Relaxed crystal structures

Pb4MgTi2WO12 (I4/mmm), relaxed in r2SCAN:
{"group": "I4/mmm", "cell": {"a": 5.598, "c": 15.928}, "sites": [["Pb", "8g", 0, 0.5, 0.127], ["Mg", "2a", 0, 0, 0], ["Ti", "4e", 0, 0, 0.2433], ["W", "2b", 0, 0, 0.5], ["O", "4e", 0, 0, 0.1294], ["O", "4e", 0, 0, 0.3776], ["O", "8f", 0.25, 0.25, 0.25], ["O", "8h", 0.2594, 0.2594, 0]]}

TiSi5O12 (I-4), relaxed in r2SCAN:
{"group": "I-4", "cell": {"a": 8.832, "c": 9.133}, "sites": [["Ti", "2c", 0, 0.5, 0.25], ["Si", "2d", 0, 0.5, 0.75], ["Si", "8g", -0.0292, 0.2479, 0.5055], ["O", "8g", 0.9262, 0.3536, 0.3673], ["O", "8g", -0.0072, 0.35, 0.6499], ["O", "8g", 0.1269, 0.1622, 0.4659]]}

TiSi5O12 (I-4m2), relaxed in r2SCAN:
{"group": "I-4m2", "cell": {"a": 9.09, "c": 9.231}, "sites": [["Ti", "2c", 0, 0.5, 0.25], ["Si", "2d", 0, 0.5, 0.75], ["Si", "8i", 0, 0.2459, 0.5085], ["O", "8i", 0, 0.3426, 0.3636], ["O", "8i", 0, 0.3525, 0.6499], ["O", "8g", 0.1452, 0.1452, 0.5]]}

TiSi5O12 (P1), relaxed in r2SCAN:
{"group": "P1", "cell": {"a": 8.64, "b": 5.135, "c": 7.573, "alpha": 88.63, "beta": 113.75, "gamma": 90.64}, "sites": [["Ti", "1a", 0.112, 0.8, 0.511], ["Si", "1a", 0.8798, 0.2939, 0.4987], ["Si", "1a", 0.147, 0.8873, 0.0836], ["Si", "1a", 0.9365, 0.3869, 0.9108], ["Si", "1a", 0.4305, 0.8903, 0.9487], ["Si", "1a", 0.6525, 0.3919, 0.074], ["O", "1a", 0.334, 0.8408, 0.0907], ["O", "1a", 0.8111, 0.3436, 1.0182], ["O", "1a", 0.0875, 0.1765, -0.0049], ["O", "1a", 1.0161, 0.6766, 0.9451], ["O", "1a", 0.1538, 0.8613, 0.299], ["O", "1a", 0.8341, 0.3482, 0.6815], ["O", "1a", 0.0415, 0.4689, 0.5102], ["O", "1a", 0.9353, 0.9931, 0.5002], ["O", "1a", 0.2979, 0.8579, 0.7272], ["O", "1a", 0.7155, 0.3625, 0.3054], ["O", "1a", 0.5823, 0.6824, 1.0042], ["O", "1a", 0.5062, 0.1817, -0.0288]]}

TiGeSi4O12 (I-4), relaxed in r2SCAN:
{"group": "I-4", "cell": {"a": 8.958, "c": 9.119}, "sites": [["Ti", "2c", 0, 0.5, 0.25], ["Ge", "2d", 0, 0.5, 0.75], ["Si", "8g", -0.008, 0.2434, 0.5042], ["O", "8g", 0.945, 0.3483, 0.3675], ["O", "8g", 0.0372, 0.3434, 0.645], ["O", "8g", 0.1351, 0.1457, 0.4551]]}

CsRbAl2Ti2O8 (P-4), relaxed in r2SCAN:
{"group": "P-4", "cell": {"a": 5.748, "c": 8.153}, "sites": [["Cs", "1b", 0, 0, 0.5], ["Rb", "1c", 0.5, 0.5, 0], ["Ti", "1a", 0, 0, 0], ["Ti", "1d", 0.5, 0.5, 0.5], ["Al", "2g", 0, 0.5, 0.2489], ["O", "4h", 0.0422, 0.2548, 0.1262], ["O", "4h", 0.5371, 0.7535, 0.6285]]}
